Relaxed surfaces of ZnNiF6 (R-3)

Miller indices refer to the conventional cell with roughly a = 4.8 Å, c = 13.1 Å. A slab's termination, or an adsorbate's site, needn't be the most stable one. Unless it was free, the lattice is the bulk crystal's, which may come from another functional.

A (01-12) slab (18 F, 3 Ni and 3 Zn atoms), relaxed in r2SCAN+rVV10:
24
Lattice="4.7644 0 0 0 5.1568 0 0 0 24.2121" pbc="T T F"
F 1.762 2.383 6.942
F 3.222 4.079 8.034
F 3.847 1.626 8.061
Ni 2.397 2.566 8.535
Zn 4.707 0.007 8.747
F 1.6 1.037 9.022
F 0.952 3.509 9.005
F 3.053 2.774 10.226
F 3.953 0.193 10.544
F 1.395 4.609 11.505
F 0.765 1.887 11.559
Ni 0 0.377 12.106
Zn 2.382 2.956 12.106
F 3.37 1.303 12.708
F 3.999 4.025 12.654
F 0.812 0.562 13.668
F 1.711 3.138 13.986
F 3.812 2.403 15.207
F 3.164 4.875 15.19
Zn 0.057 0.748 15.465
Ni 2.368 3.346 15.677
F 1.542 1.833 16.178
F 0.918 4.286 16.151
F 3.002 3.528 17.27

A (01-15) slab (60 F, 10 Ni and 10 Zn atoms), relaxed in r2SCAN+rVV10:
80
Lattice="4.7644 0 0 0 16.2871 0 0 0 25.0303" pbc="T T F"
F 0.396 12.825 6.977
F 1.045 5.512 7.258
F 3.784 8.188 7.644
F 1.759 0.353 7.667
F 3.472 4.648 7.689
Zn 2.631 6.477 7.791
F 1.783 11.881 7.807
F 3.947 15.666 8.284
F 1.4 7.847 8.354
Zn 0.1 13.985 8.356
F 0.664 3.057 8.52
F 2.936 11.086 8.531
Ni 0.145 4.767 8.743
F 1.842 14.545 8.997
F 4.17 6.42 9.205
Ni 4.679 8.227 9.242
Ni 2.487 16.201 9.171
F 3.191 1.538 9.346
F 0.528 9.932 9.327
F 1.652 5.221 9.71
F 3.985 13.263 9.92
F 1.022 0.417 10.036
F 3.19 8.692 10.101
Zn 0.119 2.15 10.215
F 3.918 4.113 10.28
Zn 2.226 10.412 10.357
F 1.359 12.189 10.586
F 0.711 7.874 10.805
F 3.198 15.729 10.77
F 1.67 3.062 11.097
Ni 2.401 4.665 11.34
F 3.894 11.191 11.28
Ni 4.696 12.768 11.479
F 3.14 6.27 11.569
F 0.733 14.358 11.632
F 4.126 1.757 11.999
F 0.897 5.286 12.186
F 1.609 9.915 12.169
F 3.271 13.379 12.345
Zn 0 7.009 12.515
Zn 2.382 15.153 12.515
F 1.494 0.639 12.685
F 3.868 8.733 12.844
F 3.155 4.103 12.862
F 0.639 12.261 13.031
F 4.031 15.947 13.398
F 1.624 7.748 13.461
Ni 0.068 1.25 13.552
Ni 2.363 9.353 13.691
F 0.871 2.827 13.751
F 3.094 10.957 13.933
F 4.053 6.144 14.225
F 1.567 14.576 14.26
F 3.406 1.829 14.445
Zn 2.538 3.606 14.673
F 0.847 9.905 14.75
Zn 4.645 11.868 14.816
F 1.575 5.326 14.93
F 3.742 13.601 14.994
F 0.78 0.755 15.111
F 3.112 8.798 15.32
F 4.237 4.086 15.704
F 1.573 12.48 15.685
Ni 0.086 5.791 15.789
F 0.595 7.598 15.826
Ni 2.278 14.105 15.86
F 2.922 15.76 16.034
Ni 4.619 9.251 16.287
F 1.828 2.932 16.5
F 4.101 10.961 16.51
Zn 4.664 0.033 16.674
F 3.365 6.171 16.676
F 0.817 14.639 16.746
F 2.982 2.138 17.224
Zn 2.133 7.541 17.24
F 1.292 9.37 17.342
F 0.98 5.83 17.386
F 3.005 13.665 17.363
F 3.72 8.506 17.773
F 4.368 1.193 18.053

A (0001) slab (36 F, 6 Ni and 6 Zn atoms), relaxed in r2SCAN+rVV10:
48
Lattice="4.7644 0 0 0 8.2522 0 0 0 27.0657" pbc="T T F"
F 1.707 0.34 7.989
F 4.02 6.574 8.032
F 3.837 1.534 8.112
F 1.387 5.359 8.13
F 1.701 2.799 8.201
F 4.033 4.113 8.226
Zn 4.751 8.183 8.765
Ni 2.394 1.54 9.117
Ni 4.752 5.362 9.125
F 3.137 0.113 10.082
F 0.902 1.389 10.13
F 0.746 6.812 10.096
F 3.299 5.504 10.231
F 3.102 2.656 10.288
F 0.736 4.231 10.273
Zn 2.383 6.817 11.326
Zn 4.761 2.803 11.38
F 4.1 1.274 12.478
F 1.644 2.872 12.507
F 3.831 4.139 12.514
F 1.648 5.395 12.527
F 3.992 7.029 12.496
F 1.448 8.175 12.482
Ni 0 0 13.533
Ni 2.382 4.126 13.533
F 3.116 2.857 14.538
F 3.317 0.077 14.583
F 0.773 1.223 14.57
F 0.933 4.113 14.552
F 3.121 5.38 14.558
F 0.665 6.978 14.588
Zn 2.381 1.435 15.74
Zn 0.003 5.449 15.686
F 1.466 2.748 16.835
F 4.028 4.021 16.793
F 1.662 5.596 16.778
F 3.862 6.863 16.936
F 4.018 1.44 16.969
F 1.627 8.139 16.984
Ni 0.012 2.89 17.941
Ni 2.371 6.712 17.949
Zn 0.014 0.069 18.301
F 0.731 4.139 18.839
F 3.378 2.894 18.936
F 3.063 5.453 18.864
F 0.744 1.678 19.034
F 0.927 6.718 18.954
F 3.058 7.912 19.077

A (01-12) slab (30 F, 5 Ni and 5 Zn atoms), relaxed in r2SCAN+rVV10 with the first 14 atoms held:
40
Lattice="4.7644 0 0 0 5.1568 0 0 0 31.1923" pbc="T T F"
F 3.315 1.268 12.628
F 4.011 4.001 12.603
F 0.696 0.572 13.732
F 1.686 3.139 13.97
F 3.831 2.443 15.074
F 3.136 4.867 15.099
Zn 0 0.755 15.596
Ni 2.382 3.333 15.596
F 1.629 1.8 16.093
F 0.933 4.224 16.118
F 3.078 3.528 17.222
F 4.069 0.938 17.46
F 1.449 0.242 18.564
F 0.753 2.666 18.589
F 1.768 2.399 6.918
F 3.86 1.632 8.024
F 3.245 4.087 8.001
Ni 2.416 2.577 8.506
Zn 4.729 0.018 8.712
F 1.617 1.054 9.003
F 0.981 3.527 8.993
F 3.078 2.778 10.192
F 4.013 0.186 10.515
F 0.755 1.902 11.595
F 1.431 4.636 11.562
Ni 4.76 0.377 12.115
Zn 2.393 2.953 12.063
Ni 0.005 1.133 19.077
Zn 2.371 3.713 19.13
F 3.334 2.031 19.631
F 4.009 4.765 19.597
F 0.751 1.324 20.678
F 1.686 3.889 21
F 3.148 0.456 22.189
F 3.783 3.14 22.199
Zn 0.035 1.492 22.481
Ni 2.349 4.09 22.686
F 1.519 2.579 23.191
F 0.904 5.035 23.168
F 2.996 4.268 24.274
